Relaxed structures: I4/mmm TiAl3(112) on P63mc AlN(11-20)

1 cell of TiAl3(112) on 1 of AlN(11-20), with [11-1] along [0001]; the film is strained by −0.4% and −1.6% in the plane and +0.4% along its normal. The learned potential PET-MAD placed the film on the substrate, for up to three pairs of terminations. DFT then relaxed up to 6 Å on each side of the interface, with the rest of the substrate held and the rest of the film rigid, and the same atoms of each slab alone.

The interface (42 Al, 24 N and 6 Ti atoms), relaxed in r2SCAN+rVV10:
72
Lattice="4.9718 0 0 0 5.3721 0 0 0 44.8" pbc="T T F"
N 3.107 0.896 7.086
N 0.623 4.478 7.087
Al 4.869 0.734 7.258
Al 2.385 4.64 7.254
N 0.591 1.79 8.607
Al 2.488 1.804 8.569
Al 0.001 3.568 8.569
N 3.077 3.582 8.605
N 3.063 0.905 10.162
Al 4.963 0.891 10.181
N 0.577 4.468 10.162
Al 2.478 4.482 10.181
N 0.582 1.79 11.715
Al 2.478 1.794 11.717
N 3.068 3.582 11.714
Al 4.963 3.579 11.716
N 3.066 0.895 13.263
Al 4.963 0.895 13.263
N 0.58 4.477 13.263
Al 2.478 4.477 13.263
N 0.58 1.791 14.814
Al 2.478 1.791 14.814
N 3.066 3.581 14.814
Al 4.963 3.581 14.814
N 3.066 0.895 16.365
Al 4.963 0.895 16.365
N 0.58 4.477 16.365
Al 2.478 4.477 16.365
N 0.58 1.791 17.916
Al 2.478 1.791 17.916
N 3.066 3.581 17.916
Al 4.963 3.581 17.916
N 3.067 0.893 19.466
Al 4.964 0.896 19.468
N 0.58 4.477 19.468
Al 2.478 4.474 19.472
N 0.581 1.793 21.02
Al 2.477 1.788 21.011
N 3.065 3.577 21.029
Al 4.962 3.583 21.014
N 3.08 0.866 22.551
Al 4.968 0.905 22.585
N 0.589 4.502 22.56
Al 2.474 4.463 22.6
Al 2.476 1.771 24.046
N 0.606 1.842 24.079
N 3.08 3.534 24.097
Al 4.937 3.589 24.051
Ti 0.644 1.867 26.118
Al 3.005 3.436 26.078
Al 3.112 0.743 26.429
Al 0.483 4.596 26.424
Al 4.512 3.307 28.549
Ti 2.066 4.684 28.531
Al 4.547 0.633 28.625
Al 2.027 1.998 28.574
Al 0.998 0.686 30.856
Ti 3.484 2.025 30.855
Al 0.999 3.364 30.855
Al 3.484 4.711 30.855
Al 2.416 0.678 33.146
Al 4.901 2.025 33.146
Al 2.414 3.372 33.147
Ti 4.901 4.711 33.146
Al 3.846 0.685 35.435
Al 3.848 3.364 35.436
Al 1.339 4.711 35.402
Ti 1.369 2.026 35.451
Al 0.348 0.654 37.718
Al 0.348 3.403 37.72
Ti 2.772 4.714 37.662
Al 2.932 2.029 37.776

The strained slab of I4/mmm TiAl3(112) alone (18 Al and 6 Ti atoms), relaxed in r2SCAN+rVV10:
24
Lattice="4.9718 0 0 0 5.3721 0 0 0 25.6" pbc="T T F"
Al 0.534 4.691 6.946
Al 3.114 0.705 7.057
Ti 0.668 2.005 7.147
Al 3.114 3.305 7.058
Al 4.554 0.659 9.347
Al 4.554 3.351 9.347
Ti 2.061 4.691 9.317
Al 2.089 2.005 9.388
Al 1 0.666 11.655
Ti 3.486 2.005 11.654
Al 1.001 3.343 11.654
Al 3.486 4.691 11.654
Al 2.418 0.657 13.944
Al 4.903 2.005 13.945
Al 2.417 3.352 13.945
Ti 4.903 4.691 13.945
Al 3.848 0.665 16.234
Al 3.85 3.343 16.235
Al 1.341 4.691 16.201
Ti 1.371 2.005 16.25
Al 0.35 0.633 18.517
Al 0.35 3.383 18.519
Ti 2.774 4.694 18.461
Al 2.934 2.009 18.575
